Relaxed structures from a DFT study of interstitial H near the interface of SiO2 on Si0.75Ge0.25(001) strained to Si

They can include metastable forms and reference structures, such as a clean host or a free molecule. Learned potentials proposed many of the starting structures, and made any amorphous part.

A periodic cell (Ge20H7O69Si113, charge -1), relaxed in r2SCAN:
209
Lattice="10.8886 0 0 0 10.8886 0 0.5327 0.1803 30.2467" pbc="T T T"
O 2.816 8.196 0.162
O 8.321 2.708 0.257
Si 4.402 4.085 0.632
Si 1.659 7.1 0.607
Si 3.938 9.322 0.648
Si 1.297 1.329 0.698
Si 7.457 7.382 0.747
Si 9.144 9.099 0.734
Si 7.245 1.563 0.778
Si 9.433 3.782 0.853
Si 2.806 5.377 1.824
Si 5.587 8.188 1.945
Si 2.819 0.066 1.96
Si 8.325 5.535 1.972
Si 0.08 8.206 1.961
Si 5.682 2.767 2.072
Si 8.293 10.839 2.095
Si 0.041 2.613 2.186
Si 4.231 6.701 3.213
Si 4.216 1.398 3.34
Si 1.494 4.075 3.33
Si 1.407 9.604 3.302
Si 7.011 4.153 3.402
Si 9.715 6.801 3.387
Si 6.858 9.537 3.414
Si 9.6 1.285 3.522
H 4.013 9.31 3.451
Si 3.097 8.402 4.404
Si 2.879 2.764 4.712
Ge 5.528 5.421 4.744
Si 8.31 8.186 4.711
Ge 5.538 0.037 4.806
Si 8.335 2.782 4.782
Ge 0.201 5.466 4.789
Ge 0.094 10.823 4.844
Ge 1.667 6.972 6.037
Ge 1.517 1.389 6.144
Ge 6.938 6.839 6.135
Ge 6.955 1.434 6.177
Si 4.179 4.081 6.173
Si 9.696 4.092 6.166
Si 4.186 9.532 6.177
Si 9.612 9.466 6.209
Si 8.311 5.437 7.512
Si 2.845 5.482 7.51
Si 0.147 8.13 7.505
Si 5.548 8.194 7.539
Si 2.843 10.878 7.543
Si 8.299 10.891 7.548
Si 0.134 2.735 7.551
Si 5.551 2.762 7.551
Si 4.185 1.389 8.874
Si 9.647 1.375 8.914
Si 1.527 4.082 8.879
Si 6.955 4.091 8.895
Si 4.201 6.823 8.903
Si 9.66 6.805 8.868
Si 1.47 9.51 8.883
Si 6.923 9.537 8.897
Si 8.305 8.165 10.219
Si 8.302 2.749 10.288
Si 2.883 2.751 10.269
Ge 5.575 5.443 10.288
Ge 11.003 5.405 10.258
Si 2.852 8.202 10.267
Ge 5.522 10.909 10.267
Ge 11 10.862 10.295
Si 9.599 9.477 11.647
Ge 1.537 1.377 11.677
Ge 6.891 1.416 11.698
Si 4.222 4.073 11.694
Si 9.659 4.068 11.698
Ge 1.513 6.793 11.665
Ge 6.979 6.837 11.694
Si 4.163 9.567 11.682
Si 11.039 2.721 13.046
Si 10.939 8.104 13.005
Si 5.555 8.237 12.996
Si 8.223 10.826 12.986
Si 2.911 5.436 13.066
Si 8.335 5.433 13.093
Si 2.858 10.906 13.134
Si 5.536 2.782 13.16
Si 9.606 1.292 14.25
Si 1.418 9.432 14.315
Si 1.554 4.06 14.407
Si 4.265 6.891 14.372
Si 6.877 9.53 14.428
Si 6.977 4.136 14.5
Si 9.647 6.802 14.496
Si 4.182 1.421 14.561
Si 10.894 10.752 15.585
Si 8.371 2.652 15.703
Si 2.802 8.162 15.704
Ge 11.09 5.414 15.818
Ge 5.766 5.739 15.84
Si 8.269 8.22 15.803
Si 3.023 2.975 15.944
Ge 5.577 10.919 15.908
O 1.07 0.883 16.309
Si 10.074 3.62 16.982
Si 4.205 4.604 17.081
Si 1.813 6.576 17.123
Si 3.954 9.614 17.098
Si 9.414 9.757 17.093
Si 7.297 1.162 17.153
Si 0.807 2.009 17.443
O 2.314 2.626 17.449
Ge 6.934 7.181 17.498
O 3.027 5.607 17.657
O 8.368 10.906 17.658
H 3.029 10.536 17.816
H 9.649 3.982 18.347
O 5.013 3.98 18.354
O 1.105 7.216 18.445
O 9.993 8.972 18.421
O 6.802 2.011 18.461
Si 5.339 8.566 18.609
O 11.2 1.22 18.77
Si 6.317 3.411 19.109
O 7.545 4.479 19.154
O 9.588 6.422 19.194
Si 10.63 7.677 19.169
Si 8.004 6.035 19.378
O 5.936 9.858 19.459
O 4.757 7.538 19.763
Si 10.916 1.247 20.355
O 5.843 3.124 20.614
O 9.327 1.189 20.721
O 11.038 8.143 20.665
O 0.665 2.614 20.903
O 4.644 0.801 21.013
O 7.743 6.336 20.969
Si 5.636 10.418 20.953
O 0.696 10.786 20.973
O 3.254 2.982 21.241
Si 4.562 7.679 21.369
Si 4.713 2.356 21.467
O 1.587 4.981 21.627
Si 10.929 9.447 21.614
O 7.033 10.905 21.576
O 3.036 7.28 21.724
Si 8.59 0.264 21.844
Si 1.778 3.361 21.795
O 4.928 9.209 21.78
O 9.348 9.722 21.866
O 5.518 6.681 22.198
Si 7.016 6.12 22.408
Si 2.327 6.085 22.551
O 6.989 4.56 22.867
O 5.207 2.537 23
O 0.785 9.174 23.013
O 8.734 0.977 23.277
O 1.52 2.844 23.3
O 3.468 5.255 23.344
O 7.704 6.977 23.597
O 1.333 6.701 23.657
Si 6.204 3.511 23.834
H 1.96 3.262 24.048
Si 0.662 8.072 24.186
O 10.015 7.759 24.481
Si 8.09 1.215 24.734
O 7.205 2.57 24.681
O 5.338 4.378 24.891
Si 3.916 5.134 24.885
Si 8.581 7.227 24.937
O 7.189 10.807 25.151
O 2.742 4.228 25.547
O 4.044 6.595 25.547
O 1.364 8.619 25.513
O 9.328 1.446 25.744
O 8.726 5.82 25.738
O 7.957 8.373 25.904
O 5.441 8.838 25.959
H 2.84 10.595 26.067
Si 6.886 9.565 26.164
O 0.76 2.705 26.379
Si 4.542 7.669 26.658
Si 2.147 9.448 26.663
Si 10.16 2.248 26.87
Si 2.036 3.578 26.853
O 9.353 3.62 27.202
Si 8.972 5.199 27.219
O 3.246 8.408 27.288
O 3.124 2.62 27.556
O 5.293 4.148 27.638
O 6.94 10.188 27.66
O 1.629 4.785 27.833
O 5.395 6.828 27.755
O 1.093 9.986 27.762
O 5.373 1.433 27.94
O 10.191 6.04 27.905
O 7.6 5.368 28.045
O 10.351 1.209 28.098
Si 4.579 2.809 28.238
Si 6.018 5.44 28.33
Si 6.152 0.236 28.728
Si 0.575 5.546 28.797
Si 11.035 10.794 28.802
O 9.929 9.773 29.404
O 1.377 6.753 29.507
O 5.1 10.193 29.531
H 7.731 7.309 29.555
O 7.208 0.96 29.702
O 4.447 3.085 29.825
O 10.887 4.477 29.848
O 5.76 5.348 29.928
H 2.283 2.499 29.958
O 0.995 0.381 30.08

A periodic cell (Ge20H7O69Si113, net moment 1 μB), relaxed in r2SCAN:
209
Lattice="10.8886 0 0 0 10.8886 0 0.5327 0.1803 30.2467" pbc="T T T"
O 8.34 2.699 0.24
Si 1.699 7.1 0.541
Si 4.43 4.075 0.615
Si 3.943 9.276 0.57
Si 1.323 1.26 0.745
Si 7.265 1.552 0.75
Si 7.541 7.364 0.733
Si 9.213 9.1 0.75
Si 9.463 3.76 0.828
Si 2.803 5.358 1.777
Si 5.648 8.198 1.849
Si 8.356 5.511 1.971
Si 0.167 8.202 1.979
Si 2.842 10.862 1.993
Si 5.704 2.754 2.056
Si 8.31 10.839 2.086
Si 0.056 2.59 2.184
H 3.099 8.007 2.372
Si 4.043 6.944 3.079
Si 4.218 1.39 3.315
Si 1.503 4.07 3.306
Si 6.977 4.185 3.385
Si 9.726 6.814 3.369
Si 6.854 9.54 3.38
Si 1.473 9.555 3.404
Si 9.584 1.302 3.521
Si 2.878 2.759 4.699
Ge 5.488 5.501 4.714
Si 8.3 8.189 4.697
Si 8.28 2.786 4.79
Ge 0.152 5.417 4.762
Si 2.838 8.194 4.781
Ge 5.509 10.896 4.779
Ge 0.095 10.848 4.854
Ge 1.512 1.41 6.15
Si 4.183 4.097 6.14
Ge 6.93 6.849 6.13
Ge 6.917 1.408 6.172
Si 9.658 4.073 6.176
Ge 1.513 6.82 6.19
Si 4.168 9.522 6.188
Si 9.594 9.485 6.193
Si 5.538 2.767 7.544
Si 8.293 5.438 7.52
Si 5.555 8.2 7.55
Si 11.009 2.736 7.563
Si 2.865 5.432 7.566
Si 10.977 8.165 7.555
Si 2.833 10.898 7.551
Si 8.28 10.891 7.554
Si 4.173 1.404 8.883
Si 9.63 1.377 8.918
Si 1.501 4.069 8.914
Si 6.94 4.089 8.897
Si 4.201 6.834 8.917
Si 9.626 6.801 8.897
Si 1.468 9.524 8.895
Si 6.912 9.546 8.915
Si 8.282 8.171 10.243
Si 2.869 2.747 10.294
Si 8.29 2.752 10.296
Ge 5.567 5.442 10.3
Ge 10.989 5.412 10.281
Si 2.841 8.205 10.281
Ge 5.511 10.922 10.279
Ge 10.985 10.868 10.306
Ge 1.523 1.373 11.695
Ge 6.881 1.424 11.71
Si 4.211 4.077 11.708
Si 9.644 4.069 11.713
Ge 1.503 6.799 11.681
Ge 6.964 6.835 11.712
Si 9.589 9.48 11.66
Si 4.153 9.574 11.691
Si 10.929 8.108 13.02
Si 5.543 8.242 13.008
Si 8.213 10.831 12.997
Si 11.027 2.723 13.06
Si 2.9 5.44 13.08
Si 8.325 5.434 13.109
Si 2.848 10.906 13.148
Si 5.528 2.788 13.174
Si 9.594 1.294 14.263
Si 1.409 9.433 14.328
Si 1.544 4.061 14.418
Si 4.256 6.893 14.384
Si 6.869 9.532 14.438
Si 6.967 4.138 14.516
Si 9.639 6.803 14.509
Si 4.175 1.423 14.57
Si 10.887 10.755 15.596
Si 8.365 2.655 15.716
Si 2.796 8.164 15.714
Ge 11.081 5.414 15.829
Si 8.263 8.223 15.813
Ge 5.759 5.745 15.852
Ge 5.57 10.921 15.915
Si 3.016 2.977 15.954
O 1.065 0.896 16.3
Si 10.069 3.62 16.995
Si 4.199 4.605 17.092
Si 1.807 6.578 17.132
Si 3.947 9.618 17.106
Si 9.41 9.759 17.107
Si 7.29 1.163 17.163
Si 0.802 2.007 17.451
O 2.31 2.627 17.455
Ge 6.93 7.183 17.507
O 3.018 5.607 17.66
O 8.36 10.907 17.662
H 3.018 10.543 17.814
O 5.008 3.98 18.359
H 9.641 3.985 18.358
O 1.099 7.221 18.447
O 9.986 8.971 18.428
O 6.792 2.011 18.466
Si 5.331 8.568 18.617
O 11.196 1.202 18.766
Si 6.309 3.41 19.12
O 7.537 4.479 19.155
O 9.584 6.419 19.189
Si 10.624 7.675 19.177
Si 8.003 6.031 19.384
O 5.934 9.855 19.463
O 4.742 7.535 19.759
Si 10.915 1.236 20.354
O 5.835 3.119 20.62
O 9.325 1.177 20.715
O 11.033 8.136 20.672
O 0.664 2.608 20.89
O 4.644 0.792 21.022
O 7.745 6.337 20.972
Si 5.636 10.41 20.963
O 0.697 10.778 20.974
O 3.25 2.97 21.251
Si 4.553 7.668 21.369
Si 4.709 2.346 21.476
O 1.583 4.971 21.623
Si 10.931 9.441 21.621
O 7.034 10.896 21.583
O 3.028 7.272 21.725
Si 8.591 0.258 21.845
Si 1.771 3.352 21.793
O 4.931 9.195 21.784
O 9.35 9.717 21.875
O 5.507 6.658 22.183
Si 7.007 6.11 22.405
Si 2.322 6.073 22.55
O 6.995 4.55 22.86
O 5.211 2.526 23.007
O 0.79 9.165 23.016
O 8.741 0.98 23.274
O 1.498 2.834 23.296
O 3.465 5.243 23.343
O 7.675 6.974 23.601
O 1.331 6.686 23.661
Si 6.212 3.503 23.832
H 1.957 3.237 24.041
Si 0.652 8.055 24.18
O 10 7.74 24.453
Si 8.097 1.212 24.729
O 7.213 2.568 24.686
O 5.348 4.376 24.887
Si 3.922 5.123 24.879
Si 8.57 7.218 24.927
O 7.197 10.802 25.142
O 2.758 4.205 25.546
O 4.046 6.582 25.549
O 1.329 8.596 25.523
O 9.33 1.432 25.75
O 8.717 5.808 25.728
O 7.962 8.364 25.906
O 5.445 8.834 25.935
H 2.814 10.59 26.012
Si 6.89 9.558 26.147
O 0.757 2.706 26.386
Si 4.542 7.674 26.639
Si 2.139 9.446 26.634
Si 2.036 3.578 26.849
Si 10.156 2.244 26.869
O 9.343 3.61 27.206
Si 8.958 5.189 27.206
O 3.248 8.421 27.26
O 3.109 2.621 27.585
O 5.262 4.178 27.627
O 6.932 10.18 27.649
O 1.632 4.802 27.814
O 5.394 6.853 27.759
O 1.106 9.997 27.752
O 5.402 1.465 27.897
O 10.17 6.03 27.905
O 7.589 5.365 28.038
O 10.352 1.211 28.108
Si 4.582 2.821 28.217
Si 6.008 5.458 28.316
Si 6.149 0.254 28.692
Si 0.569 5.55 28.773
Si 11.052 10.797 28.79
O 9.962 9.768 29.421
O 1.339 6.774 29.488
H 7.8 7.3 29.544
O 5.061 10.257 29.5
O 7.209 0.956 29.687
O 4.487 3.072 29.814
O 10.918 4.468 29.839
O 5.765 5.358 29.923
O 1.013 0.377 30.076
H 2.426 2.425 30.069
O 3.372 8.354 30.24

A periodic cell (Ge20H7O69Si113, net moment 1 μB), relaxed in r2SCAN:
209
Lattice="10.8886 0 0 0 10.8886 0 0.5327 0.1803 30.2467" pbc="T T T"
O 8.339 2.709 0.221
O 2.777 8.236 0.164
Si 1.686 7.047 0.506
Si 4.394 4.101 0.624
Si 9.015 9.051 0.623
Si 1.231 1.256 0.69
Si 7.271 1.559 0.747
Si 7.34 7.352 0.734
Si 3.918 9.332 0.65
Si 9.43 3.799 0.826
Si 10.69 7.823 1.616
Si 2.829 5.426 1.842
Si 8.26 5.519 1.946
Si 2.851 0.104 1.953
Si 5.69 2.762 2.029
Si 5.535 8.21 1.963
Si 8.314 10.822 2.058
Si 0.044 2.626 2.157
H 0.705 8.94 2.568
Si 4.232 1.437 3.321
Si 1.504 4.08 3.298
Si 4.19 6.782 3.277
Si 6.976 4.146 3.387
Si 9.618 6.77 3.374
Si 6.856 9.558 3.391
Si 9.621 1.273 3.49
Si 1.669 9.739 3.538
Si 2.88 2.787 4.707
Ge 0.133 5.421 4.731
Ge 5.532 5.454 4.748
Si 2.918 8.169 4.721
Si 8.296 8.208 4.713
Ge 5.518 0.034 4.777
Si 8.313 2.757 4.756
Ge 0.119 10.885 4.893
Ge 1.509 6.847 6.133
Ge 6.943 6.858 6.148
Ge 6.932 1.427 6.169
Ge 1.529 1.45 6.184
Si 4.186 4.101 6.165
Si 9.66 4.072 6.164
Si 4.189 9.524 6.171
Si 9.608 9.494 6.197
Si 5.548 2.774 7.548
Si 8.305 5.443 7.514
Si 2.859 5.468 7.544
Si 10.996 8.171 7.541
Si 2.85 10.896 7.539
Si 8.294 10.909 7.548
Si 11.012 2.769 7.577
Si 5.562 8.212 7.553
Si 4.19 1.4 8.879
Si 9.639 1.394 8.921
Si 1.514 4.1 8.912
Si 6.95 4.101 8.898
Si 9.647 6.804 8.887
Si 4.201 6.851 8.914
Si 1.479 9.533 8.89
Si 6.93 9.557 8.911
Si 8.301 8.178 10.232
Si 2.884 2.758 10.277
Si 8.299 2.767 10.297
Ge 11.002 5.429 10.286
Ge 5.571 5.455 10.291
Si 2.849 8.22 10.282
Ge 5.528 10.929 10.278
Ge 10.996 10.88 10.298
Ge 1.534 1.39 11.685
Ge 6.892 1.437 11.71
Si 4.22 4.087 11.701
Si 9.655 4.083 11.713
Ge 1.513 6.815 11.686
Ge 6.974 6.848 11.702
Si 9.6 9.491 11.653
Si 4.166 9.586 11.689
Si 10.937 8.125 13.02
Si 5.556 8.253 13.004
Si 8.224 10.841 12.991
Si 11.039 2.736 13.055
Si 2.911 5.45 13.076
Si 8.333 5.45 13.104
Si 2.859 10.923 13.141
Si 5.536 2.801 13.171
Si 9.606 1.305 14.256
Si 1.421 9.45 14.324
Si 1.555 4.074 14.417
Si 4.268 6.903 14.38
Si 6.88 9.545 14.434
Si 6.976 4.152 14.512
Si 9.646 6.818 14.507
Si 4.183 1.438 14.57
Si 10.897 10.77 15.592
Si 8.374 2.668 15.708
Si 2.806 8.176 15.708
Ge 11.09 5.429 15.825
Si 8.272 8.238 15.811
Ge 5.768 5.757 15.851
Ge 5.579 10.934 15.911
Si 3.023 2.989 15.957
O 1.074 0.912 16.296
Si 10.076 3.635 16.99
Si 4.206 4.619 17.093
Si 1.814 6.593 17.13
Si 3.956 9.629 17.102
Si 9.42 9.775 17.104
Si 7.298 1.179 17.157
Si 0.806 2.02 17.45
O 2.314 2.639 17.459
Ge 6.939 7.199 17.506
O 3.027 5.624 17.66
O 8.368 10.923 17.659
H 3.026 10.554 17.807
O 5.017 3.999 18.361
H 9.647 4.002 18.351
O 1.107 7.239 18.446
O 9.995 8.989 18.428
O 6.803 2.03 18.459
Si 5.341 8.584 18.618
O 11.189 1.208 18.758
Si 6.323 3.429 19.115
O 7.551 4.497 19.15
O 9.594 6.441 19.197
Si 10.635 7.697 19.179
Si 8.012 6.05 19.383
O 5.935 9.88 19.459
O 4.763 7.552 19.768
Si 10.919 1.261 20.348
O 5.855 3.137 20.618
O 9.332 1.21 20.73
O 11.049 8.164 20.671
O 0.674 2.643 20.851
O 4.645 0.82 21.016
O 7.745 6.351 20.97
Si 5.638 10.438 20.957
O 0.703 10.809 20.981
O 3.261 3.012 21.217
Si 4.567 7.695 21.375
Si 4.712 2.377 21.463
O 1.585 5.004 21.614
Si 10.938 9.468 21.622
O 7.038 10.925 21.574
O 3.04 7.3 21.726
Si 8.594 0.279 21.847
Si 1.779 3.383 21.761
O 4.935 9.226 21.783
O 9.354 9.739 21.866
O 5.522 6.696 22.204
Si 7.02 6.132 22.409
Si 2.326 6.102 22.545
O 6.997 4.571 22.867
O 5.194 2.563 23
O 0.788 9.194 23.023
O 8.731 0.981 23.289
O 1.507 2.842 23.256
O 3.468 5.266 23.333
O 7.713 6.988 23.596
O 1.338 6.717 23.659
Si 6.204 3.526 23.83
H 1.974 3.23 24.003
Si 0.668 8.087 24.192
O 10.021 7.775 24.496
Si 8.06 1.207 24.733
O 7.192 2.574 24.682
O 5.348 4.403 24.89
Si 3.907 5.12 24.872
Si 8.585 7.239 24.936
O 7.146 10.803 25.132
O 2.753 4.16 25.499
O 1.367 8.631 25.526
O 3.988 6.566 25.576
O 8.73 5.83 25.739
O 9.273 1.409 25.782
O 7.95 8.38 25.904
O 5.425 8.807 25.929
Si 6.858 9.556 26.14
H 2.819 10.618 26.111
O 0.759 2.611 26.295
Si 4.526 7.654 26.651
Si 2.143 9.45 26.684
Si 10.161 2.224 26.848
Si 2.016 3.503 26.779
O 9.406 3.626 27.185
Si 8.978 5.195 27.208
O 3.254 8.418 27.303
O 3.102 2.583 27.54
O 5.263 4.141 27.641
O 6.891 10.183 27.64
O 1.547 4.698 27.735
O 5.398 6.821 27.745
O 1.092 9.961 27.809
O 10.176 6.05 27.925
O 5.355 1.45 27.992
O 7.597 5.327 28.033
O 10.38 1.223 28.11
Si 4.534 2.817 28.246
Si 6.014 5.428 28.31
Si 6.146 0.236 28.726
Si 0.593 5.517 28.738
Si 10.988 10.768 28.8
O 1.551 6.671 29.35
O 9.816 9.767 29.317
H 7.556 7.28 29.557
O 5.105 10.204 29.56
O 7.232 0.936 29.689
O 4.347 3.136 29.828
H 2.278 2.314 29.883
O 10.928 4.513 29.868
O 5.761 5.342 29.916
O 0.873 0.287 30.164

A periodic cell (Ge20H7O69Si113, charge +1), relaxed in r2SCAN:
209
Lattice="10.8886 0 0 0 10.8886 0 0.5327 0.1803 30.2467" pbc="T T T"
O 8.321 2.725 0.237
O 2.807 8.212 0.152
Si 1.249 1.339 0.635
Si 4.389 4.118 0.611
Si 1.653 7.108 0.567
Si 3.934 9.329 0.605
Si 7.242 1.58 0.738
Si 7.413 7.381 0.727
Si 9.084 9.117 0.684
Si 9.432 3.8 0.816
Si 2.799 5.418 1.832
Si 2.844 0.129 1.876
Si 8.31 5.545 1.947
Si 5.571 8.222 1.94
Si 10.915 8.195 1.883
Si 5.678 2.784 2.034
Si 8.279 10.859 2.071
Si 10.925 2.627 2.159
Si 1.235 9.801 3.092
Si 4.254 6.723 3.233
Si 4.213 1.427 3.318
Si 1.498 4.075 3.307
Si 7.01 4.151 3.381
Si 9.687 6.824 3.367
Si 6.855 9.559 3.398
Si 9.594 1.298 3.498
H 2.175 8.765 3.845
Si 2.877 2.774 4.705
Ge 0.131 5.41 4.738
Si 8.29 8.193 4.706
Ge 5.518 0.037 4.769
Si 8.31 2.766 4.773
Ge 5.565 5.422 4.759
Si 3.098 7.953 4.878
Ge 0.089 10.865 4.863
Ge 1.541 1.404 6.152
Ge 6.939 1.412 6.175
Si 4.198 4.069 6.164
Si 9.669 4.059 6.178
Ge 1.507 6.777 6.183
Ge 6.961 6.838 6.153
Si 4.218 9.537 6.194
Si 9.608 9.463 6.191
Si 8.316 5.425 7.529
Si 8.302 10.884 7.549
Si 0.134 2.723 7.56
Si 5.558 2.751 7.558
Si 2.886 5.416 7.578
Si 5.58 8.183 7.562
Si 11.008 8.161 7.551
Si 2.844 10.877 7.552
Si 4.196 1.38 8.885
Si 9.645 1.37 8.921
Si 1.516 4.051 8.919
Si 6.956 4.083 8.908
Si 4.213 6.828 8.928
Si 9.659 6.786 8.895
Si 1.484 9.514 8.906
Si 6.939 9.539 8.919
Si 8.309 8.158 10.239
Si 2.891 2.729 10.292
Si 8.306 2.745 10.3
Ge 5.583 5.436 10.306
Ge 11.011 5.4 10.287
Si 2.857 8.198 10.291
Ge 5.533 10.908 10.285
Ge 10.999 10.863 10.309
Ge 1.539 1.366 11.699
Ge 6.899 1.417 11.715
Si 4.226 4.066 11.708
Si 9.661 4.06 11.718
Ge 1.521 6.789 11.688
Ge 6.985 6.829 11.713
Si 9.606 9.472 11.662
Si 4.173 9.564 11.697
Si 10.945 8.101 13.021
Si 5.564 8.234 13.012
Si 8.228 10.822 12.997
Si 11.044 2.717 13.063
Si 2.918 5.43 13.082
Si 8.342 5.428 13.112
Si 5.545 2.782 13.176
Si 2.866 10.899 13.151
Si 9.609 1.287 14.262
Si 1.426 9.426 14.329
Si 1.56 4.056 14.422
Si 4.275 6.883 14.386
Si 6.886 9.528 14.441
Si 6.982 4.135 14.52
Si 9.654 6.799 14.513
Si 4.192 1.419 14.572
Si 10.903 10.751 15.596
Si 8.381 2.651 15.715
Si 2.812 8.156 15.713
Ge 11.097 5.411 15.832
Si 8.28 8.221 15.814
Ge 5.777 5.743 15.858
Ge 5.585 10.918 15.916
Si 3.033 2.973 15.958
O 1.081 0.901 16.285
Si 10.084 3.617 16.996
Si 4.214 4.603 17.097
Si 1.82 6.576 17.138
Si 3.959 9.616 17.102
Si 9.427 9.758 17.11
Si 7.304 1.162 17.166
Si 0.817 2.002 17.449
O 2.325 2.62 17.454
Ge 6.945 7.187 17.51
O 3.033 5.605 17.66
O 8.374 10.905 17.659
H 3.024 10.545 17.796
O 5.024 3.979 18.36
H 9.652 3.985 18.355
O 10.001 8.97 18.428
O 6.808 2.013 18.464
O 1.112 7.221 18.451
Si 5.344 8.575 18.619
O 11.204 1.189 18.754
Si 6.328 3.413 19.122
O 7.555 4.481 19.149
O 9.598 6.421 19.194
Si 10.638 7.677 19.185
Si 8.017 6.033 19.385
O 5.936 9.872 19.456
O 4.762 7.542 19.761
Si 10.924 1.243 20.344
O 5.856 3.126 20.623
O 9.333 1.189 20.706
O 11.042 8.146 20.677
O 0.675 2.622 20.858
O 4.646 0.811 21.016
O 7.743 6.345 20.966
Si 5.637 10.429 20.956
O 0.705 10.79 20.976
O 3.26 2.999 21.224
Si 4.561 7.687 21.369
Si 4.712 2.365 21.468
O 1.583 4.989 21.609
Si 10.935 9.455 21.623
O 7.038 10.913 21.573
O 3.033 7.29 21.715
Si 8.595 0.274 21.835
Si 1.777 3.368 21.765
O 4.931 9.216 21.777
O 9.354 9.733 21.873
O 5.515 6.688 22.198
Si 7.012 6.128 22.403
Si 2.323 6.09 22.535
O 6.991 4.569 22.865
O 5.196 2.553 23.006
O 0.787 9.181 23.024
O 8.737 1.003 23.264
O 1.506 2.84 23.266
O 3.47 5.262 23.326
O 7.701 6.988 23.592
O 1.337 6.7 23.654
Si 6.2 3.524 23.83
H 1.97 3.239 24.008
Si 0.664 8.067 24.183
O 10.019 7.751 24.491
Si 8.081 1.228 24.712
O 7.197 2.583 24.684
O 5.341 4.398 24.893
Si 3.915 5.143 24.863
Si 8.576 7.234 24.927
O 7.18 10.815 25.121
O 2.748 4.222 25.525
O 4.023 6.598 25.548
O 1.358 8.608 25.522
O 9.305 1.445 25.749
O 8.705 5.828 25.741
O 7.953 8.381 25.898
O 5.433 8.846 25.935
Si 6.88 9.572 26.124
H 2.812 10.616 26.064
O 0.748 2.708 26.355
Si 4.535 7.682 26.636
Si 2.141 9.452 26.651
Si 10.148 2.258 26.848
Si 2.023 3.583 26.813
O 9.356 3.631 27.212
Si 8.955 5.206 27.211
O 3.253 8.432 27.291
O 3.097 2.632 27.559
O 5.274 4.163 27.648
O 6.927 10.206 27.627
O 5.392 6.85 27.747
O 1.612 4.796 27.794
O 1.093 9.977 27.778
O 10.163 6.054 27.922
O 5.348 1.458 27.967
O 10.356 1.227 28.094
O 7.592 5.369 28.062
Si 4.546 2.833 28.234
Si 6.007 5.461 28.311
Si 6.155 0.25 28.692
Si 0.569 5.551 28.759
Si 11.01 10.793 28.772
O 9.882 9.779 29.369
O 1.384 6.75 29.484
H 7.648 7.321 29.545
O 5.122 10.197 29.524
O 7.216 0.958 29.682
O 4.388 3.125 29.83
O 10.918 4.49 29.847
H 2.248 2.467 29.869
O 5.741 5.382 29.923
O 0.931 0.353 30.104
